Relaxed structures: I4/mcm SrS2(112) on Ia-3d Y3Al5O12(110)

2 cells of SrS2(112) on 1 of Y3Al5O12(110), with [3-1-1] along [1-1-1]; the film is strained by +4.0% and −1.8% in the plane and −1.0% along its normal. The learned potential PET-MAD placed the film on the substrate, for up to three pairs of terminations. DFT then relaxed up to 6 Å on each side of the interface, with the rest of the substrate held and the rest of the film rigid, and the same atoms of each slab alone.

The interface (50 Al, 120 O, 56 S, 28 Sr and 30 Y atoms), relaxed in r2SCAN+rVV10:
284
Lattice="10.3752 0 0 -3.4584 9.7819 0 0 0 53.76" pbc="T T F"
O 2.892 2.296 6.502
O 6.025 1.923 6.601
Y 6.268 4.743 6.856
O -0.396 4.885 7.211
Al 4.393 2.214 7.268
O 2.365 5.058 7.279
Y 1.126 3.179 7.37
O 9.148 1.067 7.497
Al 7.525 1.707 7.59
O 2.607 8.514 7.609
Y 0.945 6.583 7.695
O 4.731 6.338 7.838
O 7.456 6.003 7.949
Al 4.174 7.964 7.904
O 7.617 3.453 8.039
O 4.798 3.785 8.03
O 1.243 1.221 8.584
Al -1.569 4.86 8.634
O 0.262 8.615 8.574
Al 3.474 4.933 8.709
Al 10.16 0.236 8.789
Al 1.756 9.605 8.828
O 5.304 8.722 8.959
O 6.725 1.007 9.051
O 4.188 1.4 9.058
O 2.338 3.563 9.396
O -0.522 6.25 9.459
Al 2.487 1.818 9.62
O -0.543 3.616 9.588
O 2.372 6.262 9.565
Y 6.206 6.728 9.694
Al -0.863 7.964 9.724
O -2.572 8.49 9.652
Y 6.189 3.144 9.855
O 4.669 4.9 10.268
O 7.504 4.935 10.296
O 9.819 0.797 10.503
O 2.14 9.021 10.518
Y 0.882 4.869 10.806
Y 7.756 0.021 10.938
Al 9.49 2.49 10.864
Al 2.604 7.348 10.913
O 2.281 1.379 11.347
O 7.802 2.295 11.335
O 4.287 7.559 11.318
O -0.493 8.421 11.437
Y 4.281 0.581 11.946
O 5.27 2.787 11.915
Al 4.314 4.298 11.883
Al 7.79 5.514 11.919
O 6.797 6.979 11.945
Y -2.606 9.163 11.867
O 0.138 3.12 12.144
O 1.591 6.662 12.144
O 2.621 3.998 12.287
O -0.892 5.784 12.287
O 6.45 0.593 12.808
O 5.654 9.189 12.808
Al 1.729 2.446 12.976
Al 6.917 2.446 12.976
Al 0 7.336 12.976
Al 5.188 7.336 12.976
O 7.383 4.298 13.143
O 4.721 5.483 13.143
O 0.837 0.893 13.664
O 0.892 8.889 13.664
O 3.321 1.771 13.807
O -1.592 8.011 13.807
Al 9.511 0.611 14.034
O 8.508 2.062 13.975
Y -0.865 4.28 14.034
Y 2.594 5.502 14.034
O 3.596 7.72 13.975
Al 2.594 9.171 14.034
O 1.263 3.517 14.496
O 0.467 6.264 14.496
O 6.025 2.625 14.664
O 6.08 7.157 14.664
Y 2.594 0 15.093
Al 4.323 2.446 15.093
Y 6.052 4.891 15.093
Al -2.594 7.336 15.093
O 3.925 4.11 15.523
O 8.18 5.672 15.523
O 9.209 0.083 15.691
O 2.895 9.699 15.691
Y 7.781 1.834 16.152
Al 0.865 3.057 16.152
O -0.837 3.518 16.211
O 2.567 6.264 16.211
Al 0.865 6.725 16.152
Y 4.323 7.948 16.152
O 4.021 1.276 16.379
O -2.292 8.506 16.379
O 1.166 1.358 16.522
O 0.563 8.424 16.522
O 7.054 3.833 17.043
O 5.05 5.949 17.043
Al 0 0 17.211
Al 5.188 0 17.211
Al -1.729 4.891 17.211
Al 3.458 4.891 17.211
O 1.867 3.833 17.379
O -0.138 5.949 17.379
O 6.354 1.358 17.9
O 5.751 8.424 17.9
O 9.209 1.276 18.043
O 2.895 8.506 18.043
O 4.35 3.518 18.211
O 7.754 6.264 18.211
Y 2.594 1.834 18.27
Al 6.052 3.057 18.27
Al 6.052 6.725 18.27
Y -0.865 7.948 18.27
O 4.021 0.083 18.732
O -2.292 9.699 18.732
O -1.263 4.11 18.9
O 2.992 5.672 18.9
Y 7.781 0 19.329
Al -0.865 2.446 19.329
Y 0.865 4.891 19.329
Al 2.594 7.336 19.329
O 0.837 2.625 19.758
O 0.892 7.157 19.758
O 6.45 3.517 19.926
O 5.654 6.264 19.926
Al 4.323 0.611 20.388
O 3.321 2.062 20.447
Y 4.323 4.28 20.388
Y 7.781 5.502 20.388
O -1.592 7.72 20.447
Al -2.594 9.171 20.388
O 8.508 1.771 20.615
O 3.596 8.011 20.615
O 6.025 0.893 20.758
O 6.08 8.889 20.758
O 2.196 4.298 21.279
O -0.467 5.483 21.279
Al 1.729 2.446 21.447
Al 6.917 2.446 21.447
Al 0 7.336 21.447
Al 5.188 7.336 21.447
O 1.263 0.593 21.615
O 0.467 9.189 21.615
O 7.825 4.012 22.131
O 4.287 5.79 22.14
O 5.328 3.168 22.262
O 6.755 6.659 22.278
Y 9.522 0.648 22.527
O 0.136 2.816 22.492
Al -0.84 4.292 22.543
Al 2.586 5.489 22.535
O 1.604 6.96 22.506
Y 2.614 9.123 22.473
O 7.391 1.354 22.927
O -0.939 7.566 23.039
O 4.724 8.388 23.028
O 2.6 2.266 23.148
Y 2.597 0.015 23.456
Al 4.295 2.507 23.525
Al -2.611 7.422 23.455
Y 6.056 4.903 23.584
O 4.717 0.803 23.793
O -2.934 9.036 24.106
O -0.533 4.856 24.188
O 2.336 4.923 24.186
Al 7.777 1.853 24.561
O 9.449 1.333 24.724
Al 4.323 7.912 24.699
Y 0.907 3.084 24.788
O 4.658 3.634 24.813
Y 1.01 6.642 24.826
O 2.601 8.451 24.78
O 7.47 3.549 24.853
O 7.715 6.515 24.956
O 4.711 6.23 25.054
Al 5.057 0.11 25.392
O -0.02 8.714 25.4
O 6.724 1.028 25.72
Al -1.667 4.891 25.738
Al 10.308 0.029 25.843
O 1.517 1.041 25.778
Al 3.419 4.89 25.855
Al -1.476 7.749 25.955
O 5.264 8.699 25.963
O 2.453 3.408 26.411
O -0.577 3.605 26.443
O -0.603 6.335 26.437
O 4.395 1.308 26.495
Y 6.014 3.162 26.618
O 2.282 6.162 26.552
Al 2.765 1.755 26.817
O 7.345 4.921 26.938
Y 6.04 6.568 26.934
O -2.686 8.435 26.968
O 4.649 4.758 27.296
Y 7.566 0.097 27.54
O 9.676 0.791 27.456
Al 9.349 2.516 27.653
O 7.618 2.282 28.055
Sr 0.829 6.676 28.366
S 3.796 7.531 28.852
S 3.112 1.328 29.178
S 4.8 0.021 29.261
Sr -2.797 9.319 29.341
Sr 3.893 4.602 29.523
S 0.153 2.566 29.586
S 6.64 6.301 29.712
S -1.731 5.678 29.779
S 4.566 8.972 30.219
Sr 7.567 3.113 30.26
S 1.04 4.287 30.344
S 5.179 2.944 31.775
S -1.403 8.054 31.813
Sr 5.87 0.004 32.306
S 1.687 6.855 32.344
S -0.152 0.535 32.44
Sr 2.304 2.475 32.449
S 3.383 5.606 32.429
Sr -0.775 5.266 32.53
Sr 5.947 7.411 32.455
S 8.56 1.806 32.617
S 6.322 4.253 32.996
S -0.5 9.397 33.169
S 0.407 3.383 34.602
S 3.866 8.274 34.602
Sr 0.91 0.381 35.26
S 5.203 0.96 35.26
S 3.513 2.227 35.272
Sr 7.806 2.813 35.27
Sr 4.369 5.272 35.26
S -1.714 5.851 35.26
S 6.971 7.117 35.272
Sr 0.889 7.704 35.27
S 1.391 4.701 35.932
S 4.849 9.592 35.932
S 5.806 3.681 37.432
S -1.111 8.572 37.432
Sr 6.309 0.679 38.09
S 0.226 1.258 38.09
S 8.911 2.525 38.102
Sr 2.829 3.112 38.1
Sr -0.608 5.57 38.09
S 3.685 6.149 38.09
S 1.994 7.416 38.102
Sr 6.288 8.002 38.1
S 3.331 0.109 38.762
S 6.789 5 38.762
S 0.829 3.979 40.263
S 4.287 8.87 40.263
Sr 1.332 0.977 40.92
S 5.625 1.557 40.92
S 3.934 2.823 40.933
Sr 8.228 3.41 40.93
Sr 4.79 5.868 40.92
S -1.292 6.448 40.92
S 7.393 7.714 40.933
Sr 1.311 8.301 40.93
S 8.729 0.407 41.593
S 1.812 5.298 41.593
S 6.217 4.237 43.075
S -0.7 9.128 43.075
S 0.663 1.88 43.741
S -1.049 3.098 43.749
S 4.122 6.771 43.741
S 2.41 7.989 43.749
Sr 6.715 1.249 43.767
Sr 3.256 3.695 43.776
Sr -0.202 6.14 43.767
Sr 6.714 8.586 43.776
S 3.706 0.654 44.446
S 7.164 5.545 44.446
S 1.298 4.601 45.983
S 4.756 9.492 45.983
Sr 1.651 1.48 46.491
Sr 8.622 3.883 46.498
Sr 5.109 6.371 46.491
Sr 1.705 8.774 46.498
S 6.026 2.112 46.588
S 4.303 3.341 46.594
S -0.891 7.003 46.588
S -2.613 8.232 46.594
S 9.19 1.076 47.265
S 2.273 5.967 47.265

The strained slab of I4/mcm SrS2(112) alone (56 S and 28 Sr atoms), relaxed in r2SCAN+rVV10:
84
Lattice="10.3752 0 0 -3.4584 9.7819 0 0 0 32" pbc="T T F"
S -0.061 2.704 6.859
S 3.397 7.594 6.859
S 4.83 0.44 7.506
S 3.103 1.671 7.516
S 8.289 5.331 7.506
S 6.562 6.563 7.516
Sr 7.482 2.321 7.61
Sr 3.986 4.795 7.605
Sr 0.565 7.212 7.61
Sr -2.93 9.686 7.605
S 0.933 4.098 8.115
S 4.391 8.989 8.115
S 5.43 3.135 9.652
S -1.487 8.026 9.652
Sr 5.881 0.093 10.307
Sr 2.417 2.542 10.317
Sr -1.036 4.984 10.307
Sr 5.875 7.433 10.317
S -0.191 0.687 10.358
S 8.471 1.91 10.366
S 3.268 5.578 10.358
S 1.554 6.801 10.366
S 6.374 4.442 11.021
S -0.542 9.333 11.021
S 0.404 3.383 12.507
S 3.862 8.274 12.507
Sr 0.907 0.381 13.165
S 5.2 0.96 13.165
S 3.509 2.226 13.177
Sr 7.803 2.813 13.175
Sr 4.365 5.272 13.165
S -1.717 5.851 13.165
S 6.968 7.117 13.177
Sr 0.886 7.704 13.175
S 1.387 4.701 13.837
S 4.846 9.592 13.837
S 5.802 3.681 15.337
S -1.115 8.572 15.337
Sr 6.305 0.679 15.995
S 0.223 1.258 15.995
S 8.908 2.524 16.007
Sr 2.826 3.111 16.005
Sr -0.612 5.57 15.995
S 3.681 6.149 15.995
S 1.991 7.415 16.007
Sr 6.284 8.002 16.005
S 3.327 0.108 16.667
S 6.786 4.999 16.667
S 0.825 3.979 18.167
S 4.284 8.87 18.167
Sr 1.329 0.977 18.825
S 5.621 1.556 18.825
S 3.931 2.822 18.837
Sr 8.224 3.409 18.835
Sr 4.787 5.868 18.825
S -1.295 6.447 18.825
S 7.389 7.714 18.837
Sr 1.307 8.3 18.835
S 8.726 0.406 19.497
S 1.809 5.297 19.497
S 6.213 4.237 20.979
S -0.704 9.128 20.979
S 0.66 1.879 21.646
S 4.118 6.77 21.646
Sr 6.712 1.248 21.671
S -1.052 3.098 21.653
Sr 3.252 3.695 21.681
Sr -0.205 6.139 21.671
S 2.406 7.989 21.653
Sr 6.711 8.586 21.681
S 3.702 0.653 22.35
S 7.161 5.544 22.35
S 1.294 4.601 23.888
S 4.753 9.492 23.888
Sr 1.647 1.479 24.396
Sr 8.618 3.882 24.403
Sr 5.105 6.37 24.396
Sr 1.701 8.773 24.403
S 6.023 2.112 24.493
S 4.3 3.341 24.499
S -0.894 7.003 24.493
S -2.617 8.232 24.499
S 9.186 1.075 25.17
S 2.269 5.966 25.17
